Relaxed structures from a DFT study of Sb on Si's site at the 90° Shockley partial in Si (Fd-3m)

They can include metastable forms and reference structures, such as a clean host or a free molecule. Learned potentials proposed many of the starting structures, and made any amorphous part.

The defect in the dipole's cell (SbSi575, charge +1), relaxed in r2SCAN:
576
Lattice="18.8602 -18.9094 0.0129 21.0645 18.9094 -0.0214 0 0 15.3992" pbc="T T T"
Si 19.645 -16.149 0.019
Si 21.832 -15.347 0.019
Si 15.078 -12.994 0.017
Si 21.74 -12.99 0.014
Si 17.299 -12.199 0.018
Si 23.924 -12.161 0.013
Si 10.552 -9.856 0.019
Si 17.265 -9.835 0.014
Si 23.899 -9.82 0.009
Si 19.49 -9.051 0.012
Si 19.519 -6.691 0.012
Si 26.126 -6.702 0.001
Si 8.259 -5.878 0.012
Si 15.071 -5.894 0.006
Si 21.747 -5.904 0.009
Si 28.339 -5.938 0.024
Si 28.383 -3.593 0.034
Si 15.167 -3.529 0.005
Si 21.849 -3.545 0.009
Si 3.68 -2.755 0.021
Si 17.44 -2.756 0.006
Si 24.085 -2.758 0.002
Si 17.733 -0.407 0.014
Si 1.084 0.397 0.031
Si 19.971 0.396 -0.003
Si 20.244 2.746 0.01
Si 34.047 2.702 0.033
Si 7.34 2.792 0.001
Si 13.741 2.895 0.017
Si 22.489 3.546 0.016
Si 15.95 3.605 0.008
Si 36.248 3.552 0.012
Si 29.371 5.837 0.026
Si 16.013 5.94 0.01
Si 22.611 5.904 0.005
Si 18.223 6.71 0.004
Si 24.856 6.683 0.01
Si 31.616 6.652 0.006
Si 11.643 9.061 -0.009
Si 18.247 9.056 0.006
Si 24.889 9.051 0.004
Si 13.849 9.823 0.025
Si 20.454 9.849 -0.001
Si 27.121 9.844 0.024
Si 20.423 12.205 -0.003
Si 27.101 12.217 0.005
Si 16.023 12.934 -0.009
Si 22.63 12.996 -0.004
Si 22.538 15.355 -0.006
Si 18.109 16.13 -0.008
Si 3.35 -0.396 0.082
Si 7.63 0.429 0.072
Si 29.325 3.437 0.09
Si 13.828 12.155 0.059
Si 30.599 -2.874 0.165
Si 13.347 0.613 0.263
Si 31.143 -0.639 0.688
Si 11.134 0.618 1.255
Si 33.35 -0.616 1.671
Si 11.719 -3.422 1.806
Si 10.577 2.868 1.76
Si 16.339 -16.147 1.949
Si 18.536 -15.343 1.947
Si 18.428 -12.987 1.94
Si 25.025 -12.959 1.923
Si 13.903 -12.252 1.94
Si 20.634 -12.196 1.937
Si 13.896 -9.86 1.931
Si 20.599 -9.841 1.934
Si 27.187 -9.821 1.907
Si 16.135 -9.061 1.94
Si 29.405 -9.099 1.927
Si 9.432 -9.036 1.944
Si 22.807 -9.042 1.935
Si 29.401 -6.78 1.934
Si 16.167 -6.685 1.942
Si 22.834 -6.693 1.933
Si 9.436 -6.632 1.931
Si 18.414 -5.907 1.938
Si 25.05 -5.912 1.926
Si 11.688 -5.821 1.87
Si 25.139 -3.56 1.929
Si 18.516 -3.544 1.941
Si 33.754 -2.907 1.933
Si 20.768 -2.753 1.931
Si 14.056 -2.7 1.909
Si 21.041 -0.402 1.914
Si 27.61 -0.434 1.885
Si 23.312 0.388 1.864
Si 37.716 0.402 1.918
Si 23.614 2.737 1.918
Si 4.078 2.762 1.934
Si 16.959 2.755 1.939
Si 32.741 3.388 1.935
Si 19.184 3.547 1.937
Si 25.908 3.491 1.917
Si 6.228 3.609 1.905
Si 12.71 3.73 1.921
Si 32.727 5.803 1.924
Si 19.293 5.901 1.93
Si 25.987 5.868 1.92
Si 12.733 6.037 1.931
Si 14.948 6.738 1.935
Si 21.517 6.699 1.929
Si 8.342 6.767 1.862
Si 28.267 9.035 1.938
Si 14.954 9.064 1.946
Si 21.553 9.059 1.928
Si 17.153 9.845 1.93
Si 23.777 9.849 1.927
Si 17.119 12.187 1.93
Si 23.755 12.214 1.924
Si 19.31 12.987 1.924
Si 25.976 13.015 1.929
Si 19.215 15.337 1.917
Si 21.399 16.143 1.917
Si 21.087 18.501 1.928
Si 31.596 -6.022 2.024
Si 4.834 -3.529 1.951
Si 27.356 -2.791 1.959
Si 7.058 -2.703 1.957
Si 14.527 -0.372 2.01
Si 4.481 0.416 2.001
Si 16.744 0.401 1.962
Si 28.247 6.633 1.961
Si 31.581 -3.7 2.096
Si 6.793 -0.337 2.107
Si 30.392 2.64 2.054
Si 29.807 0.333 2.326
Si 11.232 -0.34 3.462
Si 34.259 0.333 3.682
Si 9.468 3.684 3.695
Si 26.09 -9.071 3.839
Si 12.778 -9.029 3.847
Si 12.793 -6.629 3.825
Si 24.073 -2.762 3.848
Si 10.659 -2.647 3.754
Si 24.29 -0.408 3.823
Si 36.572 -0.42 3.787
Si 1.107 0.405 3.848
Si 26.508 0.367 3.774
Si 33.996 2.7 3.829
Si 13.68 2.783 3.828
Si 22.518 3.541 3.843
Si 36.218 3.533 3.837
Si 22.626 5.904 3.846
Si 9.449 6.008 3.764
Si 24.872 6.685 3.842
Si 24.909 9.062 3.845
Si 20.413 12.194 3.849
Si 27.146 12.256 3.846
Si 22.619 12.987 3.847
Si 22.52 15.343 3.842
Si 18.112 16.143 3.84
Si 19.655 -16.145 3.871
Si 21.839 -15.34 3.871
Si 15.07 -13.011 3.859
Si 21.737 -12.991 3.863
Si 17.293 -12.212 3.862
Si 23.928 -12.194 3.858
Si 10.549 -9.867 3.863
Si 23.891 -9.851 3.856
Si 17.265 -9.848 3.859
Si 19.49 -9.06 3.858
Si 19.521 -6.701 3.857
Si 26.093 -6.744 3.85
Si 28.308 -6.045 3.855
Si 15.055 -5.869 3.864
Si 21.745 -5.906 3.856
Si 8.322 -5.8 3.864
Si 28.331 -3.738 3.864
Si 21.847 -3.551 3.852
Si 34.822 -3.617 3.884
Si 15.126 -3.492 3.87
Si 8.311 -3.385 3.854
Si 3.655 -2.763 3.865
Si 17.42 -2.743 3.866
Si 3.337 -0.403 3.871
Si 17.72 -0.394 3.922
Si 13.428 0.426 3.901
Si 19.991 0.396 3.872
Si 20.266 2.747 3.854
Si 26.982 2.694 3.875
Si 7.295 2.894 3.857
Si 15.895 3.554 3.857
Si 29.358 5.823 3.914
Si 15.99 5.906 3.859
Si 31.61 6.637 3.854
Si 18.205 6.689 3.853
Si 11.642 6.772 3.852
Si 18.236 9.038 3.851
Si 11.638 9.091 3.859
Si 13.857 9.81 3.879
Si 20.443 9.839 3.852
Si 27.148 9.863 3.854
Si 13.845 12.13 3.912
Si 16.022 12.95 3.864
Si 30.466 -2.878 4.025
Si 29.319 3.423 3.983
Si 7.704 0.604 4.124
Si 29.907 -0.628 4.531
Si 9.907 0.609 5.124
Si 27.692 -0.621 5.518
Si 10.444 2.852 5.628
Si 11.709 -3.432 5.739
Si 33.418 -0.436 5.714
Si 37.702 0.394 5.705
Si 8.357 6.748 5.715
Si 21.107 18.509 5.744
Si 16.311 -16.156 5.784
Si 18.516 -15.355 5.792
Si 18.417 -12.997 5.79
Si 25.024 -12.944 5.797
Si 13.946 -12.204 5.782
Si 20.625 -12.207 5.789
Si 20.588 -9.852 5.786
Si 13.918 -9.828 5.769
Si 27.194 -9.829 5.76
Si 22.796 -9.061 5.78
Si 29.4 -9.068 5.795
Si 9.43 -9.043 5.787
Si 16.153 -9.046 5.781
Si 16.181 -6.68 5.778
Si 22.816 -6.715 5.782
Si 29.398 -6.747 5.802
Si 9.434 -6.641 5.785
Si 31.604 -6.011 5.843
Si 18.426 -5.906 5.781
Si 25.027 -5.947 5.775
Si 11.682 -5.829 5.763
Si 25.087 -3.612 5.777
Si 4.818 -3.546 5.779
Si 18.53 -3.547 5.779
Si 27.296 -2.903 5.767
Si 20.78 -2.753 5.778
Si 33.706 -2.799 5.785
Si 7.028 -2.706 5.771
Si 14.017 -2.694 5.818
Si 21.059 -0.404 5.789
Si 4.319 0.41 5.823
Si 16.585 0.407 5.844
Si 23.297 0.401 5.769
Si 16.947 2.749 5.783
Si 4.082 2.774 5.784
Si 23.592 2.75 5.778
Si 19.18 3.54 5.772
Si 25.866 3.528 5.774
Si 32.865 3.509 5.783
Si 6.238 3.631 5.801
Si 12.656 3.584 5.755
Si 12.702 5.929 5.763
Si 19.291 5.898 5.776
Si 25.97 5.894 5.777
Si 32.79 5.882 5.771
Si 14.914 6.694 5.785
Si 21.519 6.69 5.771
Si 28.225 6.669 5.804
Si 14.937 9.033 5.801
Si 21.553 9.05 5.773
Si 28.258 9.056 5.785
Si 17.144 9.814 5.778
Si 23.777 9.837 5.769
Si 17.122 12.155 5.775
Si 23.75 12.202 5.768
Si 19.306 12.986 5.772
Si 25.969 13 5.767
Si 19.218 15.343 5.767
Si 21.405 16.146 5.768
Si 31.584 -3.69 5.893
Si 6.527 -0.372 5.884
Si 14.263 -0.333 5.947
Si 30.642 2.674 5.873
Si 31.232 0.364 6.17
Si 9.814 -0.371 7.309
Si 26.768 0.323 7.53
Si 10.409 -2.679 7.596
Si 24.445 -0.416 7.636
Si 34.525 0.366 7.601
Si 9.464 3.677 7.588
Si 9.441 5.999 7.642
Si 19.644 -16.149 7.719
Si 21.831 -15.347 7.72
Si 15.078 -12.994 7.712
Si 21.74 -12.99 7.714
Si 17.298 -12.199 7.716
Si 23.924 -12.161 7.712
Si 10.552 -9.857 7.713
Si 17.265 -9.835 7.712
Si 23.899 -9.82 7.708
Si 19.49 -9.051 7.711
Si 12.788 -9.048 7.696
Si 26.106 -9.04 7.685
Si 12.815 -6.663 7.674
Si 19.519 -6.692 7.711
Si 26.127 -6.702 7.7
Si 8.259 -5.878 7.708
Si 15.071 -5.894 7.705
Si 21.747 -5.904 7.708
Si 28.339 -5.938 7.722
Si 28.384 -3.593 7.728
Si 34.811 -3.637 7.685
Si 8.185 -3.505 7.698
Si 15.167 -3.529 7.703
Si 21.849 -3.545 7.708
Si 3.68 -2.755 7.72
Si 17.44 -2.757 7.704
Si 24.084 -2.758 7.699
Si 17.733 -0.407 7.712
Si 36.733 -0.414 7.663
Si 1.084 0.397 7.73
Si 19.97 0.396 7.692
Si 20.244 2.746 7.701
Si 27.017 2.683 7.655
Si 34.041 2.703 7.698
Si 7.34 2.792 7.702
Si 13.741 2.895 7.716
Si 29.323 3.438 7.709
Si 22.489 3.546 7.693
Si 15.95 3.605 7.706
Si 36.243 3.552 7.7
Si 29.369 5.837 7.712
Si 16.014 5.94 7.71
Si 22.61 5.904 7.701
Si 11.646 6.74 7.683
Si 18.224 6.71 7.702
Si 24.854 6.684 7.699
Si 31.615 6.651 7.691
Si 11.643 9.062 7.691
Si 18.247 9.056 7.705
Si 24.889 9.052 7.701
Si 13.849 9.823 7.726
Si 20.454 9.849 7.698
Si 27.121 9.845 7.703
Si 20.423 12.205 7.697
Si 27.101 12.217 7.697
Si 16.022 12.938 7.69
Si 22.63 12.996 7.694
Si 22.538 15.355 7.693
Si 18.107 16.131 7.69
Si 3.35 -0.396 7.781
Si 7.63 0.429 7.772
Si 13.828 12.156 7.759
Si 30.601 -2.875 7.852
Si 13.347 0.613 7.962
Si 31.149 -0.638 8.346
Si 11.134 0.618 8.954
Si 33.347 -0.612 9.359
Si 11.72 -3.419 9.505
Si 10.577 2.868 9.46
Si 16.332 -16.148 9.641
Si 18.531 -15.344 9.645
Si 18.426 -12.988 9.639
Si 25.025 -12.959 9.623
Si 13.906 -12.251 9.637
Si 20.633 -12.197 9.637
Si 13.896 -9.857 9.628
Si 20.598 -9.842 9.633
Si 27.187 -9.82 9.607
Si 16.136 -9.06 9.639
Si 29.405 -9.097 9.627
Si 9.434 -9.03 9.637
Si 22.807 -9.044 9.634
Si 29.401 -6.777 9.633
Si 16.167 -6.684 9.641
Si 22.833 -6.694 9.632
Si 9.437 -6.626 9.628
Si 18.414 -5.908 9.637
Si 25.049 -5.914 9.625
Si 11.689 -5.817 9.568
Si 25.137 -3.562 9.626
Si 4.834 -3.53 9.649
Si 18.514 -3.545 9.639
Si 33.753 -2.902 9.63
Si 20.765 -2.756 9.629
Si 14.057 -2.699 9.608
Si 21.035 -0.404 9.61
Si 27.607 -0.438 9.572
Si 23.306 0.383 9.556
Si 37.713 0.401 9.615
Si 30.466 2.566 9.592
Si 23.584 2.736 9.607
Si 4.077 2.762 9.634
Si 16.962 2.755 9.636
Si 32.777 3.39 9.616
Si 19.187 3.547 9.632
Si 25.866 3.503 9.571
Si 6.228 3.609 9.605
Si 12.711 3.731 9.621
Si 32.728 5.808 9.61
Si 19.293 5.901 9.628
Si 25.974 5.879 9.618
Si 12.734 6.037 9.631
Si 14.949 6.738 9.635
Si 21.516 6.699 9.626
Si 28.23 6.668 9.621
Si 8.343 6.768 9.562
Si 14.954 9.065 9.646
Si 21.553 9.059 9.626
Si 28.261 9.062 9.626
Si 17.153 9.846 9.629
Si 23.777 9.85 9.624
Si 17.119 12.188 9.627
Si 23.755 12.214 9.623
Si 19.31 12.987 9.623
Si 25.977 13.013 9.625
Si 19.214 15.337 9.615
Si 21.399 16.143 9.616
Si 21.085 18.501 9.627
Si 31.594 -6.015 9.723
Si 27.356 -2.796 9.656
Si 7.058 -2.703 9.656
Si 14.527 -0.371 9.709
Si 4.48 0.415 9.701
Si 16.745 0.401 9.66
Si 31.579 -3.69 9.792
Si 6.793 -0.337 9.807
Si 29.818 0.297 10.006
Si 11.233 -0.339 11.162
Si 34.257 0.325 11.379
Si 9.468 3.684 11.395
Si 26.09 -9.07 11.539
Si 12.79 -9.015 11.546
Si 12.797 -6.619 11.524
Si 24.062 -2.779 11.547
Si 10.659 -2.646 11.453
Si 24.258 -0.43 11.521
Si 36.572 -0.421 11.485
Si 26.479 0.307 11.469
Si 1.105 0.405 11.547
Si 34 2.691 11.528
Si 13.683 2.783 11.527
Si 22.511 3.543 11.544
Si 36.22 3.532 11.536
Si 22.62 5.906 11.546
Si 9.45 6.008 11.464
Si 24.864 6.691 11.542
Si 24.906 9.067 11.545
Si 20.414 12.194 11.548
Si 27.145 12.261 11.546
Si 22.62 12.986 11.546
Si 22.52 15.342 11.541
Si 18.112 16.142 11.539
Si 19.651 -16.146 11.57
Si 21.836 -15.341 11.571
Si 15.068 -13.011 11.558
Si 21.736 -12.991 11.562
Si 17.292 -12.213 11.561
Si 23.928 -12.194 11.558
Si 23.891 -9.851 11.556
Si 10.56 -9.838 11.562
Si 17.263 -9.849 11.559
Si 19.488 -9.063 11.558
Si 19.518 -6.704 11.557
Si 26.094 -6.743 11.55
Si 28.309 -6.042 11.555
Si 15.059 -5.864 11.564
Si 21.741 -5.913 11.555
Si 8.322 -5.799 11.563
Si 28.332 -3.734 11.565
Si 21.837 -3.56 11.551
Si 34.823 -3.618 11.58
Si 15.128 -3.488 11.569
Si 8.311 -3.384 11.554
Si 3.655 -2.764 11.564
Si 17.421 -2.742 11.566
Si 3.336 -0.404 11.571
Si 17.719 -0.393 11.621
Si 13.429 0.426 11.601
Si 19.99 0.395 11.571
Si 26.765 2.642 11.566
Si 20.262 2.747 11.554
Si 7.295 2.894 11.557
Si 15.899 3.554 11.557
Si 15.991 5.905 11.559
Si 29.359 6.023 11.605
Si 18.206 6.688 11.552
Si 31.649 6.672 11.551
Si 11.642 6.773 11.552
Si 18.236 9.038 11.55
Si 11.638 9.092 11.559
Si 13.856 9.814 11.579
Si 20.444 9.839 11.551
Si 27.145 9.87 11.554
Si 13.843 12.136 11.611
Si 16.021 12.951 11.562
Si 30.467 -2.872 11.727
Sb 29.305 3.418 11.705
Si 7.704 0.604 11.823
Si 29.905 -0.618 12.237
Si 9.907 0.609 12.824
Si 27.69 -0.619 13.228
Si 10.444 2.852 13.328
Si 11.71 -3.43 13.439
Si 33.439 -0.45 13.42
Si 37.7 0.393 13.406
Si 8.357 6.748 13.414
Si 21.106 18.509 13.443
Si 16.307 -16.158 13.488
Si 18.513 -15.356 13.493
Si 18.416 -12.998 13.49
Si 25.024 -12.944 13.496
Si 13.95 -12.201 13.484
Si 20.624 -12.207 13.489
Si 20.588 -9.852 13.486
Si 13.919 -9.825 13.471
Si 27.195 -9.829 13.46
Si 22.796 -9.061 13.48
Si 29.4 -9.066 13.494
Si 9.432 -9.037 13.493
Si 16.155 -9.045 13.482
Si 16.181 -6.679 13.478
Si 22.816 -6.716 13.482
Si 29.398 -6.745 13.503
Si 9.435 -6.637 13.486
Si 31.603 -6.005 13.544
Si 18.425 -5.906 13.481
Si 25.027 -5.947 13.476
Si 11.683 -5.826 13.464
Si 25.086 -3.612 13.479
Si 4.819 -3.547 13.48
Si 18.528 -3.548 13.48
Si 27.298 -2.903 13.47
Si 20.778 -2.755 13.48
Si 33.714 -2.809 13.487
Si 7.028 -2.706 13.471
Si 14.018 -2.693 13.518
Si 21.054 -0.406 13.491
Si 4.319 0.409 13.522
Si 16.586 0.407 13.545
Si 23.292 0.396 13.475
Si 16.949 2.749 13.484
Si 23.564 2.749 13.49
Si 4.081 2.773 13.483
Si 19.183 3.539 13.477
Si 25.828 3.537 13.515
Si 32.917 3.52 13.5
Si 6.237 3.631 13.5
Si 12.657 3.584 13.454
Si 12.702 5.929 13.462
Si 19.291 5.898 13.477
Si 25.961 5.903 13.476
Si 32.792 5.893 13.483
Si 14.914 6.695 13.484
Si 21.518 6.69 13.474
Si 28.21 6.7 13.539
Si 14.937 9.033 13.499
Si 21.553 9.05 13.473
Si 28.252 9.081 13.496
Si 17.144 9.814 13.477
Si 23.777 9.837 13.473
Si 17.123 12.155 13.473
Si 23.75 12.202 13.468
Si 19.306 12.986 13.472
Si 25.97 12.998 13.471
Si 19.219 15.343 13.467
Si 21.406 16.146 13.467
Si 31.583 -3.682 13.6
Si 6.527 -0.372 13.583
Si 14.263 -0.332 13.647
Si 30.751 2.625 13.764
Si 31.254 0.311 13.901
Si 9.814 -0.371 15.008
Si 26.767 0.323 15.241
Si 10.409 -2.679 15.296
Si 24.444 -0.416 15.341
Si 34.527 0.364 15.311
Si 9.464 3.676 15.287
Si 9.441 5.999 15.341
Si 12.789 -9.048 15.398
Si 26.106 -9.04 15.385
Si 12.815 -6.662 15.375
Si 34.815 -3.642 15.389
Si 8.185 -3.505 15.399
Si 36.735 -0.415 15.367
Si 27.019 2.682 15.37
Si 11.645 6.739 15.382
